Relaxed surfaces of TcAlGa (P3212)

Miller indices refer to the conventional cell with roughly a = 4.7 Å, c = 6.6 Å. A slab's termination, or an adsorbate's site, needn't be the most stable one. Unless it was free, the lattice is the bulk crystal's, which may come from another functional.

A (10-10) slab (12 Al, 12 Ga and 12 Tc atoms), relaxed in RPBE with the first 14 atoms held:
36
Lattice="4.8121 0 0 0 13.3533 0 0 0 22.7749" pbc="T T F"
Al 2.406 0 9.995
Al 2.406 6.677 9.995
Ga 1.131 2.226 10.599
Ga 3.681 4.451 10.599
Ga 1.131 8.902 10.599
Ga 3.681 11.128 10.599
Tc 0 0 11.387
Tc 0 6.677 11.387
Al 3.567 2.226 12.006
Al 1.245 4.451 12.006
Al 3.567 8.902 12.006
Al 1.245 11.128 12.006
Ga 2.406 0 12.807
Ga 2.406 6.677 12.807
Tc 2.406 0 7.54
Al 1.216 2.278 7.853
Al 3.596 11.076 7.853
Al 3.497 4.414 8.02
Al 1.315 8.94 8.02
Ga 0 0 8.527
Ga 0 6.677 8.574
Tc 3.543 2.15 9.181
Tc 1.176 4.453 9.202
Tc 3.636 8.9 9.202
Tc 1.269 11.203 9.181
Tc 1.137 2.264 13.429
Tc 3.634 4.49 13.383
Tc 1.178 8.863 13.383
Tc 3.676 11.089 13.429
Al 0 0 14.051
Al 0 6.677 14.196
Ga 3.487 2.231 14.636
Ga 1.325 11.122 14.636
Ga 1.315 4.407 14.833
Ga 3.497 8.946 14.833
Tc 2.406 6.677 15.253

A (10-10) slab (12 Al, 12 Ga and 12 Tc atoms), relaxed in RPBE with the first 23 atoms held:
36
Lattice="4.8121 0 0 0 13.3533 0 0 0 22.7749" pbc="T T F"
Tc 2.406 0 6.29
Al 1.216 2.278 6.603
Al 3.596 11.076 6.603
Al 3.497 4.414 6.77
Al 1.315 8.94 6.77
Ga 0 0 7.277
Ga 0 6.677 7.324
Tc 3.543 2.15 7.931
Tc 1.269 11.203 7.931
Tc 1.176 4.453 7.952
Tc 3.636 8.9 7.952
Al 2.406 0 8.745
Al 2.406 6.677 8.745
Ga 1.131 2.226 9.349
Ga 3.681 4.451 9.349
Ga 1.131 8.902 9.349
Ga 3.681 11.128 9.349
Tc 0 0 10.137
Tc 0 6.677 10.137
Al 3.567 2.226 10.756
Al 1.245 4.451 10.756
Al 3.567 8.902 10.756
Al 1.245 11.128 10.756
Ga 2.406 6.677 11.356
Ga 2.406 0 11.607
Tc 3.594 4.509 12.135
Tc 1.218 8.844 12.135
Tc 1.139 2.261 12.184
Tc 3.673 11.092 12.184
Al 0 0 12.811
Al 0 6.677 12.853
Ga 3.499 2.249 13.388
Ga 1.313 11.104 13.388
Ga 1.273 4.409 13.569
Ga 3.539 8.945 13.569
Tc 2.406 6.677 13.866

A (10-10) slab (12 Al, 12 Ga and 12 Tc atoms), relaxed in RPBE with the first 19 atoms held:
36
Lattice="4.8121 0 0 0 13.3533 0 0 0 22.7749" pbc="T T F"
Tc 2.406 6.677 6.272
Ga 1.315 4.407 6.692
Ga 3.497 8.946 6.692
Ga 3.487 2.231 6.888
Ga 1.325 11.122 6.888
Al 0 6.677 7.328
Al 0 0 7.474
Tc 1.137 2.264 8.096
Tc 3.634 4.49 8.141
Tc 1.178 8.863 8.141
Tc 3.676 11.089 8.096
Ga 2.406 0 8.717
Ga 2.406 6.677 8.717
Al 3.567 2.226 9.519
Al 1.245 4.451 9.519
Al 3.567 8.902 9.519
Al 1.245 11.128 9.519
Tc 0 0 10.137
Tc 0 6.677 10.137
Ga 1.095 2.249 10.883
Ga 3.632 4.457 10.863
Ga 1.181 8.896 10.863
Ga 3.717 11.104 10.883
Al 2.406 0 11.266
Al 2.406 6.677 11.584
Tc 1.161 4.446 12.308
Tc 3.651 8.907 12.308
Tc 3.418 2.084 12.372
Tc 1.394 11.269 12.372
Ga 0 0 12.851
Ga 0 6.677 12.943
Al 3.482 4.392 13.472
Al 1.33 8.961 13.472
Al 1.053 2.296 13.664
Al 3.76 11.057 13.664
Tc 2.406 0 13.778

A (10-10) slab with C added as an adsorbate (24 Al, 1 C, 24 Ga and 24 Tc atoms), relaxed in RPBE with the first 38 atoms held:
73
Lattice="9.6243 0 0 0 13.3533 0 0 0 22.7749" pbc="T T F"
Tc 2.406 6.677 6.272
Tc 7.218 6.677 6.272
Ga 1.315 4.407 6.692
Ga 6.127 4.407 6.692
Ga 3.497 8.946 6.692
Ga 8.31 8.946 6.692
Ga 3.487 2.231 6.888
Ga 8.299 2.231 6.888
Ga 1.325 11.122 6.888
Ga 6.138 11.122 6.888
Al 0 6.677 7.328
Al 4.812 6.677 7.328
Al 0 0 7.474
Al 4.812 0 7.474
Tc 1.137 2.264 8.096
Tc 5.949 2.264 8.096
Tc 3.634 4.49 8.141
Tc 8.447 4.49 8.141
Tc 1.178 8.863 8.141
Tc 5.99 8.863 8.141
Tc 3.676 11.089 8.096
Tc 8.488 11.089 8.096
Ga 2.406 0 8.717
Ga 7.218 0 8.717
Ga 2.406 6.677 8.717
Ga 7.218 6.677 8.717
Al 3.567 2.226 9.519
Al 8.379 2.226 9.519
Al 1.245 4.451 9.519
Al 6.057 4.451 9.519
Al 3.567 8.902 9.519
Al 8.379 8.902 9.519
Al 1.245 11.128 9.519
Al 6.057 11.128 9.519
Tc 0 0 10.137
Tc 4.812 0 10.137
Tc 0 6.677 10.137
Tc 4.812 6.677 10.137
Ga 3.633 4.462 10.848
Ga 6.002 8.896 10.846
Ga 8.502 11.106 10.842
Ga 1.128 2.236 10.874
Ga 5.909 2.232 10.898
Ga 8.443 4.481 10.851
Ga 1.184 8.895 10.858
Ga 3.685 11.111 10.879
Al 7.196 13.3 11.305
Al 2.434 13.344 11.38
Al 2.41 6.673 11.59
Al 7.222 6.695 11.6
Tc 3.49 2.184 12.266
Tc 1.135 4.462 12.291
Tc 5.988 4.461 12.288
Tc 3.693 8.88 12.292
Tc 8.477 8.92 12.313
Tc 1.233 11.166 12.339
Tc 6.11 11.192 12.272
Tc 8.231 2.058 12.39
Ga 0.112 0.016 12.927
Ga 4.879 0.03 12.885
Ga 4.815 6.661 12.965
Ga 9.615 6.686 12.956
Al 3.457 4.418 13.456
Al 8.293 4.396 13.46
Al 1.419 8.891 13.471
Al 6.16 8.925 13.45
Al 8.356 11.199 13.527
Al 1.188 2.314 13.649
Al 3.759 11.01 13.624
Tc 7.319 0.369 13.823
Al 5.776 2.425 13.761
Tc 2.511 0.001 13.962
C 1.826 11.684 14.22

A (10-10) slab with C added as an adsorbate (24 Al, 1 C, 24 Ga and 24 Tc atoms), relaxed in RPBE with the first 46 atoms held:
73
Lattice="9.6243 0 0 0 13.3533 0 0 0 22.7749" pbc="T T F"
Tc 2.406 0 6.29
Tc 7.218 0 6.29
Al 1.216 2.278 6.603
Al 6.028 2.278 6.603
Al 3.596 11.076 6.603
Al 8.408 11.076 6.603
Al 3.497 4.414 6.77
Al 8.309 4.414 6.77
Al 1.315 8.94 6.77
Al 6.127 8.94 6.77
Ga 0 0 7.277
Ga 4.812 0 7.277
Ga 0 6.677 7.324
Ga 4.812 6.677 7.324
Tc 3.543 2.15 7.931
Tc 8.355 2.15 7.931
Tc 1.269 11.203 7.931
Tc 6.081 11.203 7.931
Tc 1.176 4.453 7.952
Tc 5.988 4.453 7.952
Tc 3.636 8.9 7.952
Tc 8.448 8.9 7.952
Al 2.406 0 8.745
Al 7.218 0 8.745
Al 2.406 6.677 8.745
Al 7.218 6.677 8.745
Ga 1.131 2.226 9.349
Ga 5.943 2.226 9.349
Ga 3.681 4.451 9.349
Ga 8.493 4.451 9.349
Ga 1.131 8.902 9.349
Ga 5.943 8.902 9.349
Ga 3.681 11.128 9.349
Ga 8.493 11.128 9.349
Tc 0 0 10.137
Tc 4.812 0 10.137
Tc 0 6.677 10.137
Tc 4.812 6.677 10.137
Al 3.567 2.226 10.756
Al 8.379 2.226 10.756
Al 1.245 4.451 10.756
Al 6.057 4.451 10.756
Al 3.567 8.902 10.756
Al 8.379 8.902 10.756
Al 1.245 11.128 10.756
Al 6.057 11.128 10.756
Ga 2.405 6.658 11.405
Ga 7.221 6.657 11.36
Ga 2.415 0.001 11.6
Ga 7.22 -0.001 11.601
Tc 3.592 4.448 12.137
Tc 8.416 4.494 12.148
Tc 6.033 8.827 12.12
Tc 1.144 8.879 12.147
Tc 1.151 2.261 12.182
Tc 5.967 2.254 12.175
Tc 3.684 11.08 12.206
Tc 8.485 11.091 12.193
Al 9.619 0.008 12.806
Al 4.779 6.661 12.807
Al 4.817 13.349 12.815
Al 9.541 6.7 12.916
Ga 3.515 2.222 13.399
Ga 8.318 2.249 13.392
Ga 6.145 11.121 13.382
Ga 1.371 11.156 13.398
Ga 1.265 4.451 13.514
Ga 6.086 4.422 13.553
Ga 3.703 8.988 13.623
Ga 8.267 9.006 13.631
Tc 7.124 6.761 13.875
Tc 2.395 6.742 13.976
C 1.407 8.268 14.018

A (10-10) slab (24 Al, 24 Ga and 24 Tc atoms), relaxed in RPBE with the first 38 atoms held:
72
Lattice="9.6243 0 0 0 13.3533 0 0 0 22.7749" pbc="T T F"
Tc 2.406 6.677 6.272
Tc 7.218 6.677 6.272
Ga 1.315 4.407 6.692
Ga 6.127 4.407 6.692
Ga 3.497 8.946 6.692
Ga 8.31 8.946 6.692
Ga 3.487 2.231 6.888
Ga 8.299 2.231 6.888
Ga 1.325 11.122 6.888
Ga 6.138 11.122 6.888
Al 0 6.677 7.328
Al 4.812 6.677 7.328
Al 0 0 7.474
Al 4.812 0 7.474
Tc 1.137 2.264 8.096
Tc 5.949 2.264 8.096
Tc 3.634 4.49 8.141
Tc 8.447 4.49 8.141
Tc 1.178 8.863 8.141
Tc 5.99 8.863 8.141
Tc 3.676 11.089 8.096
Tc 8.488 11.089 8.096
Ga 2.406 0 8.717
Ga 7.218 0 8.717
Ga 2.406 6.677 8.717
Ga 7.218 6.677 8.717
Al 3.567 2.226 9.519
Al 8.379 2.226 9.519
Al 1.245 4.451 9.519
Al 6.057 4.451 9.519
Al 3.567 8.902 9.519
Al 8.379 8.902 9.519
Al 1.245 11.128 9.519
Al 6.057 11.128 9.519
Tc 0 0 10.137
Tc 4.812 0 10.137
Tc 0 6.677 10.137
Tc 4.812 6.677 10.137
Ga 3.631 4.471 10.848
Ga 8.444 4.47 10.848
Ga 1.181 8.888 10.845
Ga 5.993 8.888 10.845
Ga 3.71 11.095 10.841
Ga 8.522 11.095 10.84
Ga 1.113 2.23 10.89
Ga 5.926 2.23 10.891
Al 2.413 13.275 11.323
Al 7.226 13.275 11.323
Al 2.401 6.681 11.591
Al 7.213 6.68 11.592
Tc 1.148 4.452 12.3
Tc 5.959 4.452 12.299
Tc 3.659 8.905 12.304
Tc 8.471 8.905 12.303
Tc 1.297 11.151 12.258
Tc 6.11 11.151 12.258
Tc 3.438 2.06 12.357
Tc 8.25 2.061 12.358
Ga 0.221 13.351 12.948
Ga 5.032 13.35 12.947
Ga 4.79 6.673 12.951
Ga 9.602 6.674 12.95
Al 1.337 8.913 13.45
Al 6.149 8.912 13.449
Al 3.458 4.385 13.459
Al 8.269 4.387 13.459
Al 3.595 11.219 13.492
Al 8.408 11.219 13.492
Al 1.012 2.425 13.783
Al 5.822 2.424 13.783
Tc 2.604 0.406 13.853
Tc 7.416 0.405 13.852

A (10-10) slab (24 Al, 24 Ga and 24 Tc atoms), relaxed in RPBE with the first 46 atoms held:
72
Lattice="9.6243 0 0 0 13.3533 0 0 0 22.7749" pbc="T T F"
Tc 2.406 0 6.29
Tc 7.218 0 6.29
Al 1.216 2.278 6.603
Al 6.028 2.278 6.603
Al 3.596 11.076 6.603
Al 8.408 11.076 6.603
Al 3.497 4.414 6.77
Al 8.309 4.414 6.77
Al 1.315 8.94 6.77
Al 6.127 8.94 6.77
Ga 0 0 7.277
Ga 4.812 0 7.277
Ga 0 6.677 7.324
Ga 4.812 6.677 7.324
Tc 3.543 2.15 7.931
Tc 8.355 2.15 7.931
Tc 1.269 11.203 7.931
Tc 6.081 11.203 7.931
Tc 1.176 4.453 7.952
Tc 5.988 4.453 7.952
Tc 3.636 8.9 7.952
Tc 8.448 8.9 7.952
Al 2.406 0 8.745
Al 7.218 0 8.745
Al 2.406 6.677 8.745
Al 7.218 6.677 8.745
Ga 1.131 2.226 9.349
Ga 5.943 2.226 9.349
Ga 3.681 4.451 9.349
Ga 8.493 4.451 9.349
Ga 1.131 8.902 9.349
Ga 5.943 8.902 9.349
Ga 3.681 11.128 9.349
Ga 8.493 11.128 9.349
Tc 0 0 10.137
Tc 4.812 0 10.137
Tc 0 6.677 10.137
Tc 4.812 6.677 10.137
Al 3.567 2.226 10.756
Al 8.379 2.226 10.756
Al 1.245 4.451 10.756
Al 6.057 4.451 10.756
Al 3.567 8.902 10.756
Al 8.379 8.902 10.756
Al 1.245 11.128 10.756
Al 6.057 11.128 10.756
Ga 2.403 6.619 11.311
Ga 7.216 6.619 11.31
Ga 2.41 0.01 11.583
Ga 7.222 0.011 11.582
Tc 1.149 2.284 12.21
Tc 5.961 2.284 12.211
Tc 3.572 4.456 12.156
Tc 8.384 4.455 12.156
Tc 3.664 11.09 12.2
Tc 8.476 11.09 12.201
Tc 1.351 8.751 12.291
Tc 6.163 8.752 12.291
Al 0.017 0.007 12.796
Al 4.829 0.007 12.796
Al 4.579 6.695 12.821
Al 9.391 6.694 12.821
Ga 3.5 2.215 13.406
Ga 8.312 2.215 13.406
Ga 1.33 11.115 13.399
Ga 6.142 11.116 13.399
Ga 1.256 4.586 13.469
Ga 6.068 4.586 13.468
Tc 2.171 7.107 13.818
Tc 6.984 7.106 13.818
Ga 3.798 9.101 13.755
Ga 8.611 9.1 13.754

A (2-1-11) slab with C added as an adsorbate (12 Al, 1 C, 12 Ga and 12 Tc atoms), relaxed in RPBE with the first 18 atoms held:
37
Lattice="8.2301 0 0 4.0096 7.1873 0 0 0 22.1204" pbc="T T F"
Ga 2.838 1.053 6.14
Al 8.217 5.762 6.213
Ga 7.98 1.381 6.274
Al 4.144 3.298 6.361
Al 5.343 5.918 6.398
Ga 10.863 5.828 6.494
Tc 9.733 3.431 6.604
Tc 6.685 3.655 6.594
Tc 5.434 0.909 6.753
Tc 6.878 6.498 8.404
Al 1.382 1.572 8.472
Ga 8.131 4.183 8.596
Al 6.625 2.044 8.747
Tc 2.503 3.926 8.747
Ga 5.164 4.445 8.67
Tc 11.986 6.877 8.664
Ga 4.034 1.628 8.904
Al 9.439 6.505 8.853
Ga 1.438 0.114 10.731
Tc 8.325 2.495 10.713
Al 6.795 4.947 10.733
Al 3.801 5.231 10.849
Ga 6.625 0.521 10.9
Tc 5.186 2.91 10.952
Ga 9.42 4.824 11.12
Al 2.691 2.416 11.177
Tc 8.071 7.15 11.249
Tc 5.43 5.697 12.851
Ga 6.846 3.335 12.98
Tc 10.594 5.98 13.103
Al 8.207 0.849 13.162
Al 5.327 1.132 13.161
Tc 9.505 3.173 13.31
Ga 3.874 3.705 13.268
Ga 2.555 0.862 13.509
Al 7.926 5.731 13.465
C 9.61 4.83 14.251

A (11-21) slab (12 Al, 12 Ga and 12 Tc atoms), relaxed in RPBE with the first 18 atoms held:
36
Lattice="8.2301 0 0 -4.0096 7.1873 0 0 0 21.9058" pbc="T T F"
Ga 2.814 2.327 9.511
Tc 4.22 4.741 9.486
Al -2.603 7.138 9.484
Tc 5.349 1.752 9.821
Al -1.476 4.145 9.821
Ga -0.052 6.57 9.821
Ga 3.076 7.006 10.131
Tc 0.278 2.223 10.156
Al 1.687 4.619 10.159
Tc 2.814 0.734 11.75
Al 4.22 3.132 11.747
Ga -2.603 5.508 11.775
Al 5.347 0.138 12.085
Ga 6.771 2.564 12.085
Tc -0.068 4.933 12.085
Al 0.28 0.613 12.422
Ga 1.67 2.999 12.394
Tc 3.092 5.403 12.42
Ga 4.246 6.285 7.194
Tc 1.443 1.472 7.419
Al 2.767 3.82 7.38
Al 4.038 1.017 7.486
Ga 5.521 3.609 7.467
Ga 0.178 3.818 7.506
Tc -1.396 5.904 7.655
Al 7.082 1.367 7.905
Tc 1.621 6.15 7.922
Tc 5.589 3.82 13.984
Al -1.248 6.259 14.001
Tc 6.844 1.065 14.251
Ga 4.256 1.423 14.4
Al -0.071 3.43 14.42
Ga 1.471 5.988 14.439
Tc 1.591 1.385 14.487
Al 2.996 3.685 14.526
Ga 4.428 6.178 14.711

A (11-21) slab (12 Al, 12 Ga and 12 Tc atoms), relaxed in RPBE with the first 18 atoms held:
36
Lattice="8.2301 0 0 -4.0096 7.1873 0 0 0 21.9058" pbc="T T F"
Ga 4.246 6.285 5.944
Al 2.767 3.82 6.13
Al 4.038 1.017 6.236
Tc 1.443 1.472 6.169
Ga 5.521 3.609 6.217
Ga 0.178 3.818 6.256
Tc -1.396 5.904 6.405
Al 7.082 1.367 6.655
Tc 1.621 6.15 6.672
Tc 4.22 4.741 8.236
Al -2.603 7.138 8.234
Ga 2.814 2.327 8.261
Tc 5.349 1.752 8.571
Al -1.476 4.145 8.571
Ga -0.052 6.57 8.571
Tc 0.278 2.223 8.906
Al 1.687 4.619 8.909
Ga 3.076 7.006 8.881
Al 4.225 3.089 10.529
Ga -2.624 5.455 10.589
Tc 2.731 0.733 10.807
Ga -1.434 2.61 10.812
Tc -0.082 5.02 10.821
Al 5.361 0.221 10.884
Al 0.13 0.554 10.985
Ga 1.567 3.101 11.046
Tc 3.073 5.386 11.14
Tc 5.624 3.777 12.756
Al -1.172 6.053 12.948
Tc 6.922 1.06 12.984
Tc 1.704 1.259 12.958
Al -0.017 3.413 13.186
Al 3.034 3.63 13.212
Ga 1.547 5.958 13.242
Ga 4.362 1.38 13.284
Ga 4.455 6.144 13.418

A (11-21) slab with C added as an adsorbate (12 Al, 1 C, 12 Ga and 12 Tc atoms), relaxed in RPBE with the first 18 atoms held:
37
Lattice="8.2301 0 0 -4.0096 7.1873 0 0 0 21.9058" pbc="T T F"
Ga 4.246 6.285 5.944
Al 2.767 3.82 6.13
Al 4.038 1.017 6.236
Tc 1.443 1.472 6.169
Ga 5.521 3.609 6.217
Ga 0.178 3.818 6.256
Tc -1.396 5.904 6.405
Al 7.082 1.367 6.655
Tc 1.621 6.15 6.672
Tc 4.22 4.741 8.236
Al -2.603 7.138 8.234
Ga 2.814 2.327 8.261
Tc 5.349 1.752 8.571
Al -1.476 4.145 8.571
Ga -0.052 6.57 8.571
Tc 0.278 2.223 8.906
Al 1.687 4.619 8.909
Ga 3.076 7.006 8.881
Al 4.231 3.096 10.508
Ga -2.608 5.506 10.519
Tc 2.737 0.746 10.766
Ga -1.441 2.603 10.815
Tc -0.087 4.979 10.849
Al 5.344 0.173 10.871
Al 0.14 0.555 11.01
Ga 1.608 3.103 11.033
Tc 3.103 5.379 11.135
Tc 5.665 3.877 12.823
Al -1.156 6.106 12.896
Tc 1.768 1.295 12.967
Tc 6.893 0.968 13.074
Ga 4.333 1.31 13.237
Al 0.076 3.407 13.191
Al 3.06 3.634 13.229
Ga 1.531 5.865 13.203
Ga 4.484 6.165 13.462
C 6.463 2.614 13.969

A (11-21) slab with C added as an adsorbate (12 Al, 1 C, 12 Ga and 12 Tc atoms), relaxed in RPBE with the first 18 atoms held:
37
Lattice="8.2301 0 0 -4.0096 7.1873 0 0 0 21.9058" pbc="T T F"
Ga 4.246 6.285 5.944
Al 2.767 3.82 6.13
Al 4.038 1.017 6.236
Tc 1.443 1.472 6.169
Ga 5.521 3.609 6.217
Ga 0.178 3.818 6.256
Tc -1.396 5.904 6.405
Al 7.082 1.367 6.655
Tc 1.621 6.15 6.672
Tc 4.22 4.741 8.236
Al -2.603 7.138 8.234
Ga 2.814 2.327 8.261
Tc 5.349 1.752 8.571
Al -1.476 4.145 8.571
Ga -0.052 6.57 8.571
Tc 0.278 2.223 8.906
Al 1.687 4.619 8.909
Ga 3.076 7.006 8.881
Tc 2.797 0.736 10.521
Al 4.211 3.079 10.539
Ga -2.649 5.458 10.55
Ga 6.787 2.557 10.769
Tc -0.112 5.017 10.76
Al 5.31 0.131 10.93
Al 0.26 0.581 11.075
Ga 1.581 3.021 11.088
Tc 3.06 5.396 11.187
Al -1.259 6.392 12.731
Tc 5.918 3.755 12.833
Tc 6.82 0.978 13.011
Ga 4.221 1.463 13.077
Al 0.433 4.2 13.149
Al 3.149 3.736 13.232
Tc 1.341 1.622 13.272
Ga 4.475 6.191 13.434
C -0.643 2.615 13.551
Ga 1.628 6.205 13.92
